Relaxed surfaces of TaNi8GaIn3Te8 (P63/mmc)

Miller indices refer to the conventional cell with roughly a = 7.8 Å, c = 15.8 Å. A slab's termination, or an adsorbate's site, needn't be the most stable one. Unless it was free, the lattice is the bulk crystal's, which may come from another functional.

A (10-10) slab (4 Ga, 12 In, 32 Ni, 4 Ta and 32 Te atoms), relaxed in r2SCAN+rVV10:
84
Lattice="7.8395 0 0 0 15.8412 0 0 0 30.8037" pbc="T T F"
In 0 3.96 8.045
Ga 3.92 3.96 8.393
Ni 2.002 2.671 8.858
Ni 5.837 2.671 8.858
Ni 2.002 5.25 8.858
Ni 5.837 5.25 8.858
Te 3.92 1.191 9.429
Te 3.92 6.729 9.429
Te 0 1.354 9.679
Te 0 6.566 9.679
Te 1.911 9.71 10.842
Te 5.929 9.71 10.842
Te 1.911 14.052 10.842
Te 5.929 14.052 10.842
In 1.968 3.96 11.089
In 5.871 3.96 11.089
Ni 3.92 2.396 11.802
Ni 3.92 5.525 11.802
Ta 3.92 8.111 11.884
Ta 3.92 15.651 11.884
Ni 0 2.571 11.965
Ni 0 5.35 11.965
Ni 3.92 10.577 12.119
Ni 3.92 13.185 12.119
Ni 0 10.504 12.231
Ni 0 13.257 12.231
Te 1.922 1.404 13.074
Te 5.917 1.404 13.074
Te 1.922 6.516 13.074
Te 5.917 6.516 13.074
In 1.976 11.881 13.308
In 5.863 11.881 13.308
In 3.92 3.96 14.033
Ga 0 3.96 14.139
Te 3.92 9.422 14.418
Te 3.92 14.34 14.418
Te 0 9.425 14.459
Te 0 14.337 14.459
Ni 1.942 2.658 15.225
Ni 5.897 2.658 15.225
Ni 1.942 5.262 15.225
Ni 5.897 5.262 15.225
Ni 1.978 10.579 15.579
Ni 5.862 10.579 15.579
Ni 1.978 13.183 15.579
Ni 5.862 13.183 15.579
Te 3.92 1.504 16.345
Te 3.92 6.416 16.345
Te 0 1.501 16.386
Te 0 6.42 16.386
Ga 3.92 11.881 16.665
In 0 11.881 16.771
In 1.943 3.96 17.495
In 5.896 3.96 17.495
Te 1.997 9.325 17.73
Te 5.842 9.325 17.73
Te 1.997 14.437 17.73
Te 5.842 14.437 17.73
Ni 3.92 2.584 18.572
Ni 3.92 5.337 18.572
Ni 0 2.657 18.684
Ni 0 5.264 18.684
Ni 3.92 10.491 18.838
Ni 3.92 13.27 18.838
Ta 0 0.19 18.919
Ta 0 7.73 18.919
Ni 0 10.316 19.002
Ni 0 13.445 19.002
In 1.952 11.881 19.714
In 5.888 11.881 19.714
Te 2.009 1.789 19.962
Te 5.831 1.789 19.962
Te 2.009 6.132 19.962
Te 5.831 6.132 19.962
Te 3.92 9.275 21.125
Te 3.92 14.487 21.125
Te 0 9.112 21.375
Te 0 14.65 21.375
Ni 1.917 10.591 21.945
Ni 5.922 10.591 21.945
Ni 1.917 13.17 21.945
Ni 5.922 13.17 21.945
Ga 0 11.881 22.411
In 3.92 11.881 22.759

A (0001) slab (2 Ga, 6 In, 16 Ni, 2 Ta and 16 Te atoms), relaxed in r2SCAN+rVV10 with the first 13 atoms held:
42
Lattice="7.8395 0 0 -3.9198 6.7892 0 0 0 29.2491" pbc="T T F"
Te 0 4.526 12.345
Te 2.029 1.171 12.386
Te 5.811 1.171 12.386
Te 3.92 4.446 12.386
Ta 0 0 13.879
Te 0 2.343 15.371
Te 3.92 2.263 15.412
Te -1.891 5.618 15.371
Te 1.891 5.618 15.371
Ni 0 0 16.437
Ni -1.935 3.409 16.56
Ni 1.935 3.409 16.56
Ni 0 6.761 16.56
Te 1.985 1.146 7.417
Te 5.855 1.146 7.417
Te 3.92 4.498 7.417
Te 0 4.526 7.566
Ni 0 0 8.498
Ni 3.92 0.082 8.638
Ni 2.031 3.353 8.638
Ni 5.808 3.353 8.638
Ga 3.92 2.263 9.84
In 0 2.224 9.887
In -1.993 5.677 9.887
In 1.993 5.677 9.887
Ni 3.92 0.021 11.223
Ni 1.978 3.384 11.223
Ni 5.862 3.384 11.223
Ni 0 0 11.339
In 1.955 1.129 17.825
In 5.884 1.129 17.825
Ga 0 4.526 17.822
In 3.92 4.531 17.825
Ni -1.906 3.426 19.116
Ni 1.906 3.426 19.116
Ni 0 6.727 19.116
Ni 0 0 19.2
Te 3.92 2.263 20.209
Te 0 2.366 20.446
Te -1.871 5.606 20.446
Te 1.871 5.606 20.446
Ta 0 0 21.538

A (10-11) slab (4 Ga, 12 In, 32 Ni, 4 Ta and 32 Te atoms), relaxed in r2SCAN+rVV10 with the first 42 atoms held:
84
Lattice="7.8395 0 0 3.9198 17.2348 0 0 0 29.6303" pbc="T T F"
Te 5.811 15.47 11.743
Te 9.869 15.47 11.743
Ni 7.84 2.13 12.169
Ni 3.92 2.254 12.191
Ni 5.904 10.753 12.156
Ni 9.775 10.753 12.156
Te 1.891 6.439 12.71
Te 5.949 6.439 12.71
In 3.92 9.125 12.707
Ga 7.84 9.137 12.679
Ta 3.92 4.606 13.199
In 3.92 0.086 13.69
Ga 7.84 0.074 13.719
Te 1.891 2.773 13.688
Te 5.949 2.773 13.688
Ni 3.92 6.957 14.207
Ni 7.84 7.082 14.229
Ni 5.855 15.693 14.242
Ni 9.824 15.693 14.242
Te 5.949 10.976 14.654
Te 9.73 10.976 14.654
Te 3.92 14.18 14.753
Te 7.84 14.187 14.843
Ni 1.935 0.809 15.249
Ni 5.904 0.809 15.249
Ni 7.84 9.433 15.236
Ni 3.92 9.534 15.311
In 1.987 7.806 15.785
In 5.853 7.806 15.785
Te 3.92 5.054 15.94
Te 7.84 5.124 15.883
Ta 3.92 11.886 16.319
Te 7.84 1.483 16.698
Te 3.92 1.413 16.755
In 5.853 15.966 16.853
In 9.826 15.966 16.853
Ni 3.92 14.238 17.327
Ni 1.985 5.727 17.388
Ni 5.855 5.727 17.388
Ni 7.84 14.339 17.402
Te 7.84 9.585 17.795
Te 3.92 9.592 17.885
In 7.84 2.499 7.964
Ni 2.002 1.008 8.22
Ni 5.837 1.008 8.22
Ga 3.92 2.387 8.252
Te 5.857 13.434 8.28
Te 9.822 13.434 8.28
Te 7.84 16.678 8.278
Te 3.92 16.714 8.526
Ni 7.84 12.1 9.087
Ni 2.004 3.359 9.228
Ni 5.836 3.359 9.228
Ni 3.92 12.286 9.279
Te 3.92 7.898 9.632
In 5.906 10.436 9.577
In 9.773 10.436 9.577
Ta 7.84 14.452 9.968
Te 3.92 4.395 10.408
Te 7.84 4.174 10.543
In 1.985 1.296 10.786
In 5.855 1.296 10.786
Ni 7.84 16.824 10.964
Ni 3.92 16.948 11.116
Ni 2.008 8.433 11.232
Ni 5.832 8.433 11.232
Te 3.92 12.235 11.678
Te 7.84 12.265 11.653
Ni 3.92 3.619 17.852
Te 5.91 12.875 18.048
Te 9.769 12.875 18.048
Ni 1.952 8.09 18.302
Ni 5.888 8.09 18.302
Ga 3.92 6.71 18.414
Ni 3.92 16.784 18.397
Ni 7.84 16.802 18.375
In 7.84 6.439 18.964
Te 1.912 3.835 19.19
Te 5.927 3.835 19.19
Ta 7.84 1.793 19.673
Te 5.914 17.113 19.891
Te 9.765 17.113 19.891
Ni 7.84 4.261 20.631
Te 7.84 2.367 22.266
